Relaxed structures from a DFT study of these cases:
- MoO2Cl2 adsorbed on a full inhibitor layer of pyrrole (bound by pyrrole → C4H4N* + ½ H2; 4.6 per nm²) on bare Mo(110)
- the reaction MoO2Cl2 → MoO2Cl* + Cl* at a full inhibitor layer of pyrrole (bound by pyrrole → C4H4N* + ½ H2; 4.6 per nm²) on bare Mo(110)
- the reaction MoO2Cl2 → MoOCl2* + O* at a full inhibitor layer of pyrrole (bound by pyrrole → C4H4N* + ½ H2; 4.6 per nm²) on bare Mo(110)
- the reaction [C4H4N]* + MoO2Cl2 → Cl* + [C4H4N]MoO2Cl* at a full inhibitor layer of pyrrole (bound by pyrrole → C4H4N* + ½ H2; 4.6 per nm²) on bare Mo(110)
- MoO2Cl2 adsorbed on a full inhibitor layer of pyrrole (bound by pyrrole → C4H4N* + ½ H2; 4.6 per nm²), less one molecule per cell, on bare Mo(110)
- the reaction MoO2Cl2 → MoO2Cl* + Cl* at a full inhibitor layer of pyrrole (bound by pyrrole → C4H4N* + ½ H2; 4.6 per nm²), less one molecule per cell, on bare Mo(110)

They can include metastable forms and reference structures, such as a clean host or a free molecule. Learned potentials proposed many of the starting structures, and made any amorphous part.

A slab (C28Cl2H28Mo89N7O2), relaxed in r2SCAN+rVV10 with the first 44 atoms held:
156
Lattice="12.9631 0 0 -6.1003 11.8623 0 0 0 27.5" pbc="T T F"
Mo 6.482 0 6
Mo 9.15 0.539 6
Mo 11.819 1.078 6
Mo 1.525 1.618 6
Mo 4.194 2.157 6
Mo 6.863 2.696 6
Mo 9.532 3.235 6
Mo -0.762 3.774 6
Mo 1.906 4.314 6
Mo 4.575 4.853 6
Mo 7.244 5.392 6
Mo -3.05 5.931 6
Mo -0.381 6.47 6
Mo 2.288 7.01 6
Mo 4.957 7.549 6
Mo 7.625 8.088 6
Mo -2.669 8.627 6
Mo 0 9.166 6
Mo 2.669 9.706 6
Mo 5.338 10.245 6
Mo -4.957 10.784 6
Mo -2.288 11.323 6
Mo 0 0 8.223
Mo 2.669 0.539 8.223
Mo 5.338 1.078 8.223
Mo 8.007 1.618 8.223
Mo 10.676 2.157 8.223
Mo 0.381 2.696 8.223
Mo 3.05 3.235 8.223
Mo 5.719 3.774 8.223
Mo 8.388 4.314 8.223
Mo -1.906 4.853 8.223
Mo 0.763 5.392 8.223
Mo 3.431 5.931 8.223
Mo 6.1 6.47 8.223
Mo 8.769 7.01 8.223
Mo -1.525 7.549 8.223
Mo 1.144 8.088 8.223
Mo 3.813 8.627 8.223
Mo 6.482 9.166 8.223
Mo -3.813 9.706 8.223
Mo -1.144 10.245 8.223
Mo 1.525 10.784 8.223
Mo 4.194 11.323 8.223
Mo 9.155 0.541 10.434
Mo 1.536 1.59 10.436
Mo 6.843 2.708 10.436
Mo 4.559 4.864 10.448
Mo 9.905 5.935 10.369
Mo -0.003 9.172 10.418
Mo 5.339 10.273 10.405
Mo 11.811 1.077 10.482
Mo 4.172 2.145 10.462
Mo 9.52 3.223 10.482
Mo -0.758 3.784 10.46
Mo 1.906 4.3 10.499
Mo 7.233 5.369 10.461
Mo -0.379 6.46 10.456
Mo 2.278 7.014 10.451
Mo 4.941 7.556 10.48
Mo 7.618 8.085 10.468
Mo -2.662 8.634 10.47
Mo 2.679 9.717 10.476
Mo -4.954 10.767 10.453
Mo -2.283 11.291 10.486
Mo 0.388 11.859 10.46
Mo 8.778 6.985 12.539
Mo -1.506 7.553 12.521
Mo 1.51 10.765 12.548
Mo 2.614 0.529 12.57
Mo 10.676 2.104 12.622
Mo 0.355 2.717 12.617
Mo 3.01 3.212 12.625
Mo 5.643 3.752 12.59
Mo -1.944 4.891 12.567
Mo 1.132 8.098 12.611
Mo 3.883 8.693 12.637
Mo 6.518 9.178 12.577
Mo -1.164 10.293 12.631
Mo 6.873 11.784 12.616
Mo 5.343 1.061 12.692
Mo 7.964 1.643 12.654
Mo 8.477 4.307 12.654
Mo 3.368 5.934 12.656
Mo 4.197 11.324 12.715
Mo 0.722 5.443 12.819
Mo 6.11 6.444 12.754
Mo -3.791 9.549 12.876
H 0.123 0.85 14.299
N 1.9 2.132 14.316
N -0.96 3.014 14.33
N 7.693 3.303 14.402
N 3.122 7.724 14.378
C 1.272 0.817 14.507
N -2.246 9.772 14.518
C 6.314 3.656 14.632
C -0.954 4.421 14.553
C 7.767 6.538 14.603
C 5.583 2.4 14.737
H 0.083 4.777 14.712
H -1.829 7.648 14.709
C 8.507 7.813 14.661
C 1.76 8.076 14.658
C 6.187 8.161 14.682
C 7.473 8.871 14.693
C 6.579 1.337 14.791
C 7.885 1.953 14.772
C 3.355 6.393 14.773
C 1.054 6.808 14.809
N 6.382 6.765 14.773
N 3.923 10.982 14.795
C 2.071 5.771 14.91
C -1.561 8.663 15.026
H 1.786 10.996 14.987
H 8.167 5.658 15.095
C 11.107 2.456 15.194
H 5.317 8.555 15.192
H -2.321 11.803 15.196
H 6.38 0.402 15.291
H 11.008 1.38 15.286
H 4.666 2.319 15.3
H 6.126 4.493 15.292
H 4.274 6.112 15.262
H 1.616 8.906 15.338
C -1.893 10.827 15.346
H 8.733 1.629 15.353
H 0.139 6.739 15.376
H -3.637 7.867 15.364
H 7.597 9.713 15.363
H 5.954 10.92 15.431
C 2.4 2.494 15.539
H 1.919 4.877 15.496
C 2.743 10.97 15.498
C -1.896 4.672 15.614
H 3.004 3.382 15.658
C 4.924 10.936 15.745
C 1.431 0.507 15.893
C 10.519 3.461 15.989
H -2.096 5.635 16.064
C -0.876 9.007 16.179
C -1.079 10.385 16.375
H -5.104 11.515 16.388
C 2.139 1.529 16.503
H 9.766 3.304 16.746
H -0.295 8.349 16.806
C 2.977 10.92 16.854
C 4.388 10.907 17.012
O 4.578 4.691 17.114
H -0.694 10.99 17.182
H 2.449 1.582 17.536
O 5.005 7.413 17.53
H 2.232 10.887 17.635
Cl 7.723 5.503 17.826
H 4.938 10.866 17.939
Mo 5.466 5.854 17.982
Cl 5.06 5.577 20.198

A slab (C28Cl2H28Mo89N7O2), relaxed in r2SCAN+rVV10 with the first 44 atoms held:
156
Lattice="12.9631 0 0 -6.1003 11.8623 0 0 0 27.5" pbc="T T F"
Mo 6.482 0 6
Mo 9.15 0.539 6
Mo 11.819 1.078 6
Mo 1.525 1.618 6
Mo 4.194 2.157 6
Mo 6.863 2.696 6
Mo 9.532 3.235 6
Mo -0.762 3.774 6
Mo 1.906 4.314 6
Mo 4.575 4.853 6
Mo 7.244 5.392 6
Mo -3.05 5.931 6
Mo -0.381 6.47 6
Mo 2.288 7.01 6
Mo 4.957 7.549 6
Mo 7.625 8.088 6
Mo -2.669 8.627 6
Mo 0 9.166 6
Mo 2.669 9.706 6
Mo 5.338 10.245 6
Mo -4.957 10.784 6
Mo -2.288 11.323 6
Mo 0 0 8.223
Mo 2.669 0.539 8.223
Mo 5.338 1.078 8.223
Mo 8.007 1.618 8.223
Mo 10.676 2.157 8.223
Mo 0.381 2.696 8.223
Mo 3.05 3.235 8.223
Mo 5.719 3.774 8.223
Mo 8.388 4.314 8.223
Mo -1.906 4.853 8.223
Mo 0.763 5.392 8.223
Mo 3.431 5.931 8.223
Mo 6.1 6.47 8.223
Mo 8.769 7.01 8.223
Mo -1.525 7.549 8.223
Mo 1.144 8.088 8.223
Mo 3.813 8.627 8.223
Mo 6.482 9.166 8.223
Mo -3.813 9.706 8.223
Mo -1.144 10.245 8.223
Mo 1.525 10.784 8.223
Mo 4.194 11.323 8.223
Mo 9.155 0.542 10.434
Mo 1.535 1.589 10.434
Mo 6.843 2.709 10.435
Mo 4.559 4.865 10.447
Mo 9.905 5.935 10.369
Mo -0.002 9.171 10.417
Mo 5.338 10.273 10.404
Mo 11.81 1.078 10.483
Mo 4.173 2.143 10.46
Mo 9.521 3.224 10.482
Mo -0.759 3.783 10.459
Mo 1.906 4.3 10.499
Mo 7.234 5.369 10.46
Mo -0.379 6.459 10.456
Mo 2.278 7.013 10.45
Mo 4.941 7.555 10.477
Mo 7.618 8.084 10.467
Mo -2.663 8.635 10.47
Mo 2.679 9.717 10.474
Mo -4.955 10.768 10.45
Mo -2.282 11.289 10.486
Mo 0.388 11.859 10.459
Mo 8.78 6.981 12.543
Mo -1.508 7.553 12.522
Mo 1.512 10.766 12.546
Mo 2.61 0.529 12.569
Mo 10.674 2.105 12.623
Mo 0.358 2.715 12.616
Mo 3.01 3.213 12.623
Mo 5.641 3.751 12.583
Mo -1.943 4.894 12.566
Mo 1.133 8.096 12.612
Mo 3.872 8.685 12.626
Mo 6.522 9.179 12.573
Mo -1.16 10.292 12.632
Mo 6.869 11.784 12.616
Mo 5.34 1.058 12.687
Mo 7.962 1.642 12.653
Mo 8.478 4.312 12.656
Mo 3.371 5.932 12.659
Mo 4.198 11.322 12.718
Mo 0.724 5.447 12.819
Mo 6.109 6.449 12.755
Mo -3.793 9.554 12.87
H 0.12 0.845 14.303
N 1.892 2.132 14.314
N -0.959 3.02 14.33
N 7.686 3.302 14.395
N 3.133 7.74 14.395
C 1.269 0.815 14.507
C -0.944 4.428 14.547
N -2.246 9.773 14.516
C 6.308 3.653 14.622
C 7.764 6.537 14.62
C 5.578 2.398 14.733
H 0.093 4.779 14.713
H -1.831 7.649 14.705
C 8.509 7.806 14.667
C 1.768 8.087 14.662
C 6.194 8.171 14.669
C 7.485 8.874 14.687
C 6.575 1.337 14.79
C 7.88 1.954 14.77
C 3.363 6.405 14.782
C 1.061 6.819 14.807
N 6.378 6.774 14.772
N 3.932 10.99 14.804
C 2.079 5.783 14.915
C -1.562 8.663 15.023
H 1.796 11.004 14.999
H 8.151 5.658 15.123
C 11.091 2.474 15.186
H 5.322 8.579 15.163
H -2.319 11.803 15.192
H 6.377 0.401 15.287
H 10.989 1.399 15.285
H 4.659 2.317 15.293
H 6.117 4.496 15.272
H 4.284 6.12 15.268
H 1.61 8.919 15.336
C -1.893 10.827 15.344
H 8.727 1.633 15.354
H 0.143 6.748 15.37
H -3.63 7.863 15.364
H 7.61 9.715 15.357
H 5.964 10.94 15.439
C 2.394 2.497 15.535
H 1.923 4.887 15.498
C 2.754 10.989 15.51
C -1.903 4.693 15.589
H 2.997 3.385 15.65
C 4.935 10.961 15.753
C 1.435 0.505 15.891
C 10.498 3.489 15.964
H -2.103 5.66 16.03
C -0.879 9.006 16.178
C -1.079 10.384 16.373
H -5.093 11.51 16.388
C 2.141 1.531 16.5
H 9.727 3.349 16.707
H -0.3 8.347 16.806
C 2.989 10.967 16.867
C 4.4 10.959 17.022
O 4.613 4.657 17.117
H -0.695 10.988 17.181
O 7.353 5.12 17.389
H 2.452 1.586 17.532
H 2.246 10.952 17.649
H 4.951 10.946 17.95
Mo 5.812 5.504 17.976
Cl 5.404 7.74 17.961
Cl 5.696 4.932 20.167

A slab (C28Cl2H28Mo89N7O2), relaxed in r2SCAN+rVV10 with the first 44 atoms held:
156
Lattice="12.9631 0 0 -6.1003 11.8623 0 0 0 27.5" pbc="T T F"
Mo 6.482 0 6
Mo 9.15 0.539 6
Mo 11.819 1.078 6
Mo 1.525 1.618 6
Mo 4.194 2.157 6
Mo 6.863 2.696 6
Mo 9.532 3.235 6
Mo -0.762 3.774 6
Mo 1.906 4.314 6
Mo 4.575 4.853 6
Mo 7.244 5.392 6
Mo -3.05 5.931 6
Mo -0.381 6.47 6
Mo 2.288 7.01 6
Mo 4.957 7.549 6
Mo 7.625 8.088 6
Mo -2.669 8.627 6
Mo 0 9.166 6
Mo 2.669 9.706 6
Mo 5.338 10.245 6
Mo -4.957 10.784 6
Mo -2.288 11.323 6
Mo 0 0 8.223
Mo 2.669 0.539 8.223
Mo 5.338 1.078 8.223
Mo 8.007 1.618 8.223
Mo 10.676 2.157 8.223
Mo 0.381 2.696 8.223
Mo 3.05 3.235 8.223
Mo 5.719 3.774 8.223
Mo 8.388 4.314 8.223
Mo -1.906 4.853 8.223
Mo 0.763 5.392 8.223
Mo 3.431 5.931 8.223
Mo 6.1 6.47 8.223
Mo 8.769 7.01 8.223
Mo -1.525 7.549 8.223
Mo 1.144 8.088 8.223
Mo 3.813 8.627 8.223
Mo 6.482 9.166 8.223
Mo -3.813 9.706 8.223
Mo -1.144 10.245 8.223
Mo 1.525 10.784 8.223
Mo 4.194 11.323 8.223
Mo 9.169 0.533 10.435
Mo 6.866 2.669 10.425
Mo 1.909 4.313 10.438
Mo 4.581 4.853 10.441
Mo 9.916 5.915 10.409
Mo 2.293 6.995 10.42
Mo 4.932 7.544 10.448
Mo -0.008 9.169 10.42
Mo 5.346 10.269 10.406
Mo 11.806 1.062 10.501
Mo 1.512 1.601 10.452
Mo 4.188 2.149 10.458
Mo 9.521 3.222 10.515
Mo -0.771 3.789 10.457
Mo 7.235 5.364 10.469
Mo -0.392 6.471 10.453
Mo 7.627 8.08 10.456
Mo -2.671 8.63 10.479
Mo 2.674 9.708 10.477
Mo -4.952 10.79 10.468
Mo -2.293 11.294 10.48
Mo 0.39 11.846 10.464
Mo 0.394 2.706 12.515
Mo 6.49 9.183 12.477
Mo 2.609 0.532 12.573
Mo 3.007 3.246 12.597
Mo 5.676 3.72 12.629
Mo 8.285 4.356 12.638
Mo -1.895 4.867 12.643
Mo 3.388 5.894 12.601
Mo 8.751 7.004 12.567
Mo -1.537 7.532 12.551
Mo 1.162 8.056 12.602
Mo 3.831 8.726 12.632
Mo -1.176 10.261 12.638
Mo 1.446 10.715 12.564
Mo 5.351 1.042 12.675
Mo 8.005 1.572 12.694
Mo 10.677 2.284 12.711
Mo 0.741 5.411 12.704
Mo 6.056 6.509 12.736
Mo 4.21 11.303 12.705
Mo 12.942 0.015 12.759
Mo -3.819 9.575 12.851
O 9.618 0.949 13.864
H 0.171 1.28 14.224
N 2.067 2.301 14.334
N 2.898 7.86 14.36
C 1.337 1.028 14.461
N 11.034 3.7 14.543
N 7.117 3.756 14.509
N -2.279 9.769 14.507
O 5.535 11.33 14.492
C 7.66 2.451 14.642
C 6.069 8.284 14.564
C 7.358 9.014 14.588
C 6.571 1.482 14.7
C 5.356 2.298 14.722
C 3.244 6.494 14.662
C 7.67 6.696 14.652
N 6.283 6.893 14.737
H -1.983 7.619 14.705
C 8.394 7.968 14.66
C 1.542 8.083 14.697
C 5.745 3.695 14.783
C 1.976 5.788 14.766
C 0.919 6.785 14.768
H 0.185 3.404 14.88
C -1.65 8.623 15.009
H 9.056 4.281 15.137
H 5.207 8.696 15.078
H 6.619 0.547 15.239
H 4.45 1.939 15.187
H 8.564 2.371 15.234
C -0.704 3.94 15.165
H 8.052 5.835 15.171
H -0.031 6.598 15.237
H 1.245 8.983 15.215
H 7.423 9.893 15.212
H -2.307 11.782 15.218
H 5.246 4.509 15.293
H 1.858 4.866 15.315
H 4.099 6.338 15.316
C 10.105 4.328 15.357
H -3.77 8.063 15.382
C -1.898 10.797 15.354
C 2.494 2.617 15.591
C 1.425 0.664 15.837
H 3.118 3.482 15.757
N 2.58 10.743 15.941
Mo 4.571 11.339 16.056
C -0.978 8.926 16.183
C -0.878 4.667 16.328
H -5.172 11.681 16.286
H 8.193 0.952 16.387
C -2.254 4.93 16.441
H 3.283 8.751 16.445
C -1.121 10.31 16.391
C 2.134 1.64 16.513
C 8.663 0.051 16.724
H -0.451 8.228 16.813
C 3.19 9.776 16.764
Cl 11.481 1.483 16.965
H -0.099 4.931 17.028
H -2.76 5.473 17.226
H -0.721 10.888 17.21
Cl 6.259 10.236 17.379
H 2.368 1.649 17.567
C 3.02 11.633 18.044
C 3.401 10.309 18.071
H 9.259 0.501 18.824
H 3.896 9.795 18.878

A slab (C28Cl2H28Mo89N7O2), relaxed in r2SCAN+rVV10 with the first 44 atoms held:
156
Lattice="12.9631 0 0 -6.1003 11.8623 0 0 0 27.5" pbc="T T F"
Mo 6.482 0 6
Mo 9.15 0.539 6
Mo 11.819 1.078 6
Mo 1.525 1.618 6
Mo 4.194 2.157 6
Mo 6.863 2.696 6
Mo 9.532 3.235 6
Mo -0.762 3.774 6
Mo 1.906 4.314 6
Mo 4.575 4.853 6
Mo 7.244 5.392 6
Mo -3.05 5.931 6
Mo -0.381 6.47 6
Mo 2.288 7.01 6
Mo 4.957 7.549 6
Mo 7.625 8.088 6
Mo -2.669 8.627 6
Mo 0 9.166 6
Mo 2.669 9.706 6
Mo 5.338 10.245 6
Mo -4.957 10.784 6
Mo -2.288 11.323 6
Mo 0 0 8.223
Mo 2.669 0.539 8.223
Mo 5.338 1.078 8.223
Mo 8.007 1.618 8.223
Mo 10.676 2.157 8.223
Mo 0.381 2.696 8.223
Mo 3.05 3.235 8.223
Mo 5.719 3.774 8.223
Mo 8.388 4.314 8.223
Mo -1.906 4.853 8.223
Mo 0.763 5.392 8.223
Mo 3.431 5.931 8.223
Mo 6.1 6.47 8.223
Mo 8.769 7.01 8.223
Mo -1.525 7.549 8.223
Mo 1.144 8.088 8.223
Mo 3.813 8.627 8.223
Mo 6.482 9.166 8.223
Mo -3.813 9.706 8.223
Mo -1.144 10.245 8.223
Mo 1.525 10.784 8.223
Mo 4.194 11.323 8.223
Mo 1.529 1.591 10.437
Mo 6.846 2.693 10.418
Mo 4.568 4.855 10.431
Mo 9.912 5.915 10.393
Mo 2.301 7.011 10.426
Mo 0.008 9.166 10.425
Mo 5.34 10.269 10.408
Mo -4.965 10.774 10.45
Mo 0.38 11.852 10.446
Mo 9.166 0.548 10.455
Mo 11.813 1.079 10.496
Mo 4.173 2.161 10.451
Mo 9.506 3.222 10.49
Mo -0.776 3.766 10.484
Mo 1.885 4.291 10.486
Mo 7.236 5.369 10.473
Mo -0.373 6.467 10.457
Mo 4.952 7.56 10.464
Mo 7.618 8.091 10.471
Mo -2.665 8.627 10.475
Mo 2.681 9.724 10.472
Mo -2.277 11.284 10.465
Mo -1.508 7.551 12.53
Mo 2.651 0.509 12.555
Mo 7.938 1.61 12.611
Mo 3.005 3.231 12.62
Mo 5.677 3.724 12.621
Mo -1.919 4.831 12.557
Mo 3.409 5.894 12.611
Mo 8.814 6.951 12.573
Mo 1.18 8.073 12.626
Mo 3.825 8.735 12.61
Mo 6.563 9.165 12.582
Mo -1.151 10.264 12.648
Mo 1.468 10.776 12.555
Mo 5.261 1.042 12.654
Mo 0.324 2.697 12.687
Mo 8.384 4.353 12.684
Mo 0.814 5.472 12.743
Mo 6.062 6.47 12.721
Mo 4.208 11.311 12.704
Mo 6.869 11.839 12.651
Mo 10.518 2.168 12.798
Mo -3.813 9.636 12.794
H 11.998 1.332 13.561
C 1.3 0.887 14.266
N 1.988 2.173 14.299
N 7.346 3.357 14.37
N 2.978 7.949 14.41
Cl -0.394 4.265 14.466
N -2.32 9.78 14.494
H -1.852 7.649 14.618
C 6.213 8.052 14.612
C 7.585 1.974 14.694
C 5.991 3.666 14.723
C 7.766 6.409 14.674
C 3.357 6.595 14.673
N 6.384 6.657 14.732
C 8.515 7.645 14.721
C 1.625 8.124 14.747
C 7.52 8.747 14.667
C 6.282 1.357 14.823
C 5.302 2.402 14.818
C 2.128 5.851 14.809
C 1.038 6.819 14.835
N 3.805 10.91 14.77
H 1.716 11.39 14.809
C -1.605 8.668 14.959
N 10.43 2.623 15.096
H 9.834 4.655 15.13
H 5.332 8.449 15.098
H 8.096 5.503 15.161
H 6.111 0.416 15.326
H 4.326 2.28 15.262
H 5.764 4.574 15.268
H 4.243 6.425 15.275
H 1.294 9.017 15.252
H -2.573 11.74 15.318
H 8.381 1.729 15.38
H 2.044 4.935 15.368
H 0.117 6.616 15.357
H -3.601 7.727 15.384
H 7.642 9.579 15.355
C -2.116 10.772 15.441
C 2.574 11.025 15.366
H 5.704 10.364 15.549
C 1.048 0.544 15.608
C 2.135 2.5 15.624
C 9.905 3.728 15.679
C 4.657 10.481 15.76
H 11.023 0.746 15.892
H 2.685 3.375 15.93
H -5.558 11.515 15.942
C 10.562 1.699 16.079
C -1.036 8.95 16.191
C 1.564 1.54 16.439
C -1.356 10.291 16.487
C 2.631 10.664 16.697
H -0.477 8.267 16.811
C 9.598 3.51 17.042
C 3.981 10.322 16.952
C 10.018 2.146 17.3
O -0.274 4.406 17.388
H 1.806 10.655 17.394
H -1.081 10.843 17.373
H 1.543 1.562 17.517
H 8.911 4.11 17.624
H 4.411 10.021 17.896
H 9.735 1.493 18.114
Mo -1.453 3.596 18.304
Cl -0.497 1.804 19.382
O -2.117 4.575 19.513

A slab (C28Cl2H28Mo89N7O2), relaxed in r2SCAN+rVV10 with the first 44 atoms held:
156
Lattice="12.9631 0 0 -6.1003 11.8623 0 0 0 27.5" pbc="T T F"
Mo 6.482 0 6
Mo 9.15 0.539 6
Mo 11.819 1.078 6
Mo 1.525 1.618 6
Mo 4.194 2.157 6
Mo 6.863 2.696 6
Mo 9.532 3.235 6
Mo -0.762 3.774 6
Mo 1.906 4.314 6
Mo 4.575 4.853 6
Mo 7.244 5.392 6
Mo -3.05 5.931 6
Mo -0.381 6.47 6
Mo 2.288 7.01 6
Mo 4.957 7.549 6
Mo 7.625 8.088 6
Mo -2.669 8.627 6
Mo 0 9.166 6
Mo 2.669 9.706 6
Mo 5.338 10.245 6
Mo -4.957 10.784 6
Mo -2.288 11.323 6
Mo 0 0 8.223
Mo 2.669 0.539 8.223
Mo 5.338 1.078 8.223
Mo 8.007 1.618 8.223
Mo 10.676 2.157 8.223
Mo 0.381 2.696 8.223
Mo 3.05 3.235 8.223
Mo 5.719 3.774 8.223
Mo 8.388 4.314 8.223
Mo -1.906 4.853 8.223
Mo 0.763 5.392 8.223
Mo 3.431 5.931 8.223
Mo 6.1 6.47 8.223
Mo 8.769 7.01 8.223
Mo -1.525 7.549 8.223
Mo 1.144 8.088 8.223
Mo 3.813 8.627 8.223
Mo 6.482 9.166 8.223
Mo -3.813 9.706 8.223
Mo -1.144 10.245 8.223
Mo 1.525 10.784 8.223
Mo 4.194 11.323 8.223
Mo 9.153 0.538 10.44
Mo 1.53 1.614 10.428
Mo 6.86 2.688 10.412
Mo 1.916 4.317 10.441
Mo 4.577 4.85 10.444
Mo -3.045 5.926 10.408
Mo -0.382 6.462 10.448
Mo 2.292 7.001 10.427
Mo -0.002 9.171 10.446
Mo 5.329 10.273 10.429
Mo 0.381 11.843 10.448
Mo 11.792 1.067 10.472
Mo 4.189 2.15 10.459
Mo 9.531 3.23 10.494
Mo -0.772 3.785 10.46
Mo 7.234 5.37 10.473
Mo 4.947 7.557 10.467
Mo 7.616 8.076 10.458
Mo -2.678 8.624 10.475
Mo 2.665 9.72 10.495
Mo -4.971 10.763 10.463
Mo -2.287 11.293 10.468
Mo 0.404 2.71 12.478
Mo 0.023 0.033 12.622
Mo 2.627 0.533 12.582
Mo 8.002 1.594 12.575
Mo 3.019 3.206 12.629
Mo 5.682 3.687 12.648
Mo 8.348 4.376 12.631
Mo 3.396 5.867 12.621
Mo 8.765 6.968 12.603
Mo -1.537 7.51 12.553
Mo 1.156 8.052 12.619
Mo 3.772 8.617 12.592
Mo 6.507 9.182 12.649
Mo -1.147 10.265 12.645
Mo 1.539 10.749 12.632
Mo 5.331 1.011 12.651
Mo 10.63 2.231 12.705
Mo -1.892 4.857 12.653
Mo 0.761 5.418 12.702
Mo 6.052 6.478 12.74
Mo -3.81 9.649 12.742
Mo 4.18 11.355 12.739
O 5.773 10.754 13.841
H 0.032 1.311 14.107
N 7.387 3.384 14.343
C 1.165 1.006 14.446
N 2.086 2.147 14.354
N -2.37 9.746 14.437
N 11.088 3.623 14.531
N 2.972 7.852 14.486
C 7.856 2.054 14.639
H -1.954 7.596 14.552
C 6.184 8.069 14.644
O 3.033 10.96 14.567
C 6.663 1.226 14.709
C 6.014 3.496 14.738
C 3.287 6.481 14.716
C 7.512 8.702 14.706
C 5.524 2.125 14.771
H 0.269 3.384 14.792
C 2.037 5.761 14.801
C 7.666 6.389 14.77
N 6.3 6.665 14.774
C 0.973 6.759 14.805
C 8.454 7.577 14.809
C 1.607 8.051 14.758
C -1.655 8.619 14.872
H 5.317 8.527 15.095
H 6.635 0.247 15.17
C -0.643 3.828 15.157
H 9.118 4.069 15.206
H 7.977 5.447 15.179
H 1.255 8.963 15.224
H 4.608 1.834 15.266
H 8.706 1.95 15.309
H 1.933 4.818 15.318
H 4.194 6.251 15.265
H 0.015 6.565 15.257
H 7.634 9.607 15.294
H -2.682 11.664 15.329
C 10.164 4.176 15.405
H 5.709 4.312 15.389
H -3.625 7.627 15.425
C -2.23 10.693 15.437
C 2.471 2.415 15.639
C 1.067 0.671 15.826
H 3.182 3.204 15.841
C -1.167 8.852 16.153
H -5.713 11.789 16.217
C -0.804 4.473 16.364
Mo 3.234 11.078 16.351
Cl 10.738 1.11 16.483
C 1.873 1.541 16.544
C -2.185 4.71 16.516
C -1.532 10.166 16.501
H -0.628 8.146 16.766
Cl 5.209 9.926 17.026
N 1.354 10.802 17.03
H -0.014 4.713 17.059
H 7.313 1.097 17.281
H 10.279 5.184 17.347
H -1.299 10.678 17.42
C 7.829 0.192 17.565
H 2.02 1.55 17.614
H 1.918 8.781 17.598
C 2.091 9.836 17.746
C 2.582 11.838 18.7
C 2.796 10.483 18.811
H 9.161 0.75 19.278
H 3.478 9.997 19.49
